Relaxed surfaces of Te3Bi2Sb2 (R-3m)

Miller indices refer to the conventional cell with roughly a = 4.3 Å, c = 43.4 Å. A slab's termination, or an adsorbate's site, needn't be the most stable one. Unless it was free, the lattice is the bulk crystal's, which may come from another functional.

A (0001) slab (2 Bi, 2 Sb and 3 Te atoms), relaxed in r2SCAN+rVV10 with the first 3 atoms held:
7
Lattice="4.376 0 0 -2.188 3.7897 0 0 0 26.0739" pbc="T T F"
Te 2.188 1.263 10.999
Bi 0 0 13.041
Te 0 2.526 14.768
Te 0 0 7.23
Bi 0 2.526 8.939
Sb 2.188 1.263 17.323
Sb 0 0 18.825

A (10-17) slab (8 Bi, 8 Sb and 12 Te atoms), relaxed in r2SCAN+rVV10:
28
Lattice="4.376 0 0 -2.188 16.7225 0 0 0 24.4121" pbc="T T F"
Te 2.184 3.888 7.109
Bi -0.003 5.862 7.331
Te 2.185 8.543 7.355
Bi -0.001 10.909 7.393
Te 2.189 13.039 7.544
Sb 0 1.143 7.834
Sb -0.002 15.938 7.803
Te -0.004 6.097 10.299
Bi 2.187 8.25 10.289
Te -0.001 10.681 10.457
Bi 2.187 13.086 10.572
Te 0.001 15.26 10.635
Sb 0 1.432 10.669
Sb 2.189 3.343 10.752
Sb 2.187 3.359 13.66
Sb 0 5.271 13.744
Te 2.187 8.165 13.778
Bi 0.001 10.339 13.84
Te 2.189 12.744 13.955
Te 0.004 0.606 14.113
Bi 0.001 15.176 14.123
Sb 0 5.56 16.579
Sb 2.19 7.488 16.609
Te -0.001 10.386 16.868
Bi 2.189 12.516 17.019
Bi 0.003 0.84 17.081
Te 0.003 14.882 17.057
Te 2.192 2.815 17.303

A (1 0 -1 10) slab (16 Bi, 16 Sb and 24 Te atoms), relaxed in r2SCAN+rVV10:
56
Lattice="4.376 0 0 0 38.0014 0 0 0 25.7835" pbc="T T F"
Te 0 37.808 7.332
Te 0 14.505 7.689
Bi 2.188 16.46 7.907
Bi 2.188 35.564 7.876
Te 0 33.375 8.358
Sb 2.188 11.668 8.889
Sb 2.188 30.428 8.853
Sb 0 9.773 9.247
Sb 0 28.541 9.279
Te 2.188 6.914 9.435
Te 2.188 25.67 9.389
Bi 0 4.896 9.681
Bi 0 23.633 9.823
Bi 0 0.217 10.191
Te 2.188 2.507 10.241
Bi 0 18.958 10.177
Te 2.188 21.249 10.184
Te 2.188 16.907 10.768
Te 2.188 36.088 10.761
Sb 0 33.266 11.225
Sb 0 14.334 11.454
Sb 2.188 31.361 11.537
Sb 2.188 12.438 11.625
Te 0 28.459 12.146
Te 0 9.746 12.196
Bi 2.188 7.6 12.511
Bi 2.188 26.297 12.463
Te 0 5.159 12.858
Te 0 23.92 12.926
Bi 2.188 2.782 13.321
Bi 2.188 21.479 13.273
Te 0 0.619 13.638
Te 0 19.333 13.587
Sb 2.188 16.641 14.159
Sb 2.188 35.719 14.246
Sb 0 14.745 14.329
Sb 0 33.814 14.559
Te 2.188 12.172 15.015
Te 2.188 30.993 15.023
Te 2.188 26.572 15.543
Te 2.188 7.83 15.599
Bi 0 10.121 15.607
Bi 0 28.862 15.593
Bi 0 5.446 15.961
Bi 0 24.183 16.102
Te 2.188 22.164 16.348
Te 2.188 3.408 16.395
Sb 0 0.538 16.505
Sb 0 19.306 16.537
Sb 2.188 17.411 16.894
Sb 2.188 36.652 16.93
Te 0 33.705 17.426
Bi 2.188 12.619 17.876
Bi 2.188 31.516 17.907
Te 0 14.574 18.095
Te 0 29.272 18.451

A (10-14) slab (16 Bi, 16 Sb and 24 Te atoms), relaxed in r2SCAN+rVV10:
56
Lattice="8.752 0 0 0 15.0659 0 0 0 28.7409" pbc="T T F"
Te 0 14.86 7.132
Bi 2.071 1.964 7.679
Bi 6.681 1.964 7.679
Te 0 3.998 7.991
Te 4.376 4.136 8.336
Sb 2.169 6.935 9.22
Sb 6.583 6.935 9.22
Te 2.193 11.689 9.439
Te 6.559 11.689 9.439
Sb 0 8.831 9.665
Sb 4.376 8.753 9.669
Bi 0 13.646 9.909
Bi 4.376 13.54 10.054
Te 2.167 1.178 10.635
Te 6.585 1.178 10.635
Bi 4.376 3.477 11.145
Bi 0 3.456 11.245
Te 2.186 5.626 11.822
Te 6.566 5.626 11.822
Sb 0 8.503 12.492
Sb 4.376 8.46 12.532
Sb 2.2 10.353 12.951
Sb 6.552 10.353 12.951
Te 4.376 13.232 13.04
Te 0 13.273 13.153
Bi 2.164 0.198 13.668
Bi 6.588 0.198 13.668
Te 0 2.571 14.155
Te 4.376 2.513 14.586
Bi 2.212 4.886 15.072
Bi 6.54 4.886 15.072
Te 4.376 6.877 15.588
Te 0 6.918 15.701
Sb 2.176 9.797 15.79
Sb 6.576 9.797 15.79
Sb 4.376 11.647 16.249
Sb 0 11.691 16.209
Te 2.19 14.524 16.919
Te 6.562 14.524 16.919
Bi 4.376 1.628 17.496
Bi 0 1.607 17.596
Te 2.209 3.906 18.106
Te 6.543 3.906 18.106
Bi 0 6.61 18.687
Bi 4.376 6.504 18.832
Sb 4.376 11.319 19.076
Sb 0 11.397 19.072
Te 2.183 8.461 19.302
Te 6.569 8.461 19.302
Sb 2.207 13.215 19.521
Sb 6.545 13.215 19.521
Te 0 0.948 20.404
Te 4.376 1.086 20.75
Bi 2.305 3.121 21.062
Bi 6.447 3.121 21.062
Te 4.376 5.29 21.609
